Relaxed surfaces of HfTi4N4 (C2/m)

Miller indices refer to the conventional cell with roughly a = 10.1 Å, b = 3.0 Å, c = 7.4 Å, beta = 119.5°. A slab's termination, or an adsorbate's site, needn't be the most stable one. Unless it was free, the lattice is the bulk crystal's, which may come from another functional.

A (201) slab with Hf beyond the crystal's formula (8 Hf, 28 N and 28 Ti atoms), relaxed in r2SCAN:
64
Lattice="3.0579 0 0 0 21.7443 0 0 0 26.9644" pbc="T T F"
Hf 0 21.478 7.499
N 1.529 19.994 7.776
Ti 0 18.593 8.279
N 1.529 17.042 8.401
Ti 0 15.8 8.887
Ti 1.529 1.731 9.246
N 0 0.351 9.508
Ti 0 12.684 9.59
N 1.529 11.384 9.678
Ti 1.529 20.636 9.889
N 1.529 8.475 10.138
Ti 0 9.943 10.161
N 0 19.161 10.213
Hf 0 6.982 10.465
N 1.529 5.387 10.623
Hf 1.529 17.629 10.604
Ti 0 3.961 10.925
N 0 16.084 10.912
N 1.529 2.37 11.132
Ti 1.529 14.671 11.332
Ti 0 0.95 11.504
N 0 13.203 11.516
Ti 1.529 11.807 11.832
Ti 0 19.488 12.307
Ti 1.529 8.704 12.376
N 0 7.269 12.541
N 1.529 18.091 12.714
Ti 1.529 5.792 12.781
N 0 4.333 12.987
Ti 0 16.602 12.97
Hf 1.529 2.798 13.283
N 1.529 15.173 13.367
N 0 1.231 13.597
Hf 0 13.606 13.682
N 1.529 12.071 13.978
Ti 1.529 21.547 13.994
Ti 0 10.612 14.183
N 0 20.058 14.251
N 1.529 9.136 14.423
Ti 0 7.7 14.589
Ti 1.529 18.661 14.657
Ti 0 4.598 15.133
N 1.529 3.201 15.448
Ti 1.529 15.454 15.46
Ti 0 1.733 15.632
N 0 14.034 15.833
Ti 1.529 12.443 16.04
N 1.529 0.32 16.052
N 0 11.017 16.341
Hf 0 20.519 16.36
Hf 1.529 9.422 16.5
Ti 1.529 6.461 16.803
N 0 7.93 16.826
N 1.529 18.988 16.751
Ti 0 17.512 17.075
N 0 5.02 17.287
Ti 1.529 3.72 17.375
N 1.529 16.053 17.456
Ti 0 14.673 17.719
Ti 1.529 0.604 18.078
N 0 21.106 18.563
Ti 1.529 19.555 18.685
N 0 18.154 19.189
Hf 1.529 16.67 19.465

A (201) slab with HfN2Ti2 beyond the crystal's formula (4 Hf, 14 N and 14 Ti atoms), relaxed in r2SCAN:
32
Lattice="3.0579 0 0 1.5289 10.8721 0 0 0 25.2108" pbc="T T F"
N 3.058 4.37 7.83
Ti 1.529 5.745 8.02
Hf 1.529 2.825 8.186
N 3.058 1.264 8.398
N 1.529 9.242 8.929
Ti 3.058 10.753 8.851
Ti 3.058 7.919 9.23
Ti 3.058 4.583 10.015
N 1.529 3.148 10.255
Ti 3.058 1.724 10.558
N 1.529 0.277 10.821
Hf 1.529 9.602 11.158
N 3.058 8.045 11.369
Ti 1.529 6.617 11.695
N 3.058 5.129 11.934
Ti 1.529 3.685 12.282
Ti 1.529 0.56 12.928
N 1.529 9.988 13.277
Ti 3.058 8.5 13.516
N 1.529 7.072 13.842
Hf 3.058 5.515 14.053
N 1.529 3.967 14.389
Ti 3.058 2.521 14.653
N 1.529 1.096 14.956
Ti 1.529 10.534 15.196
Ti 1.529 7.198 15.981
N 3.058 5.875 16.281
Ti 1.529 4.365 16.36
N 3.058 2.981 16.813
Hf 1.529 1.42 17.024
Ti 3.058 9.373 17.191
N 1.529 10.747 17.381
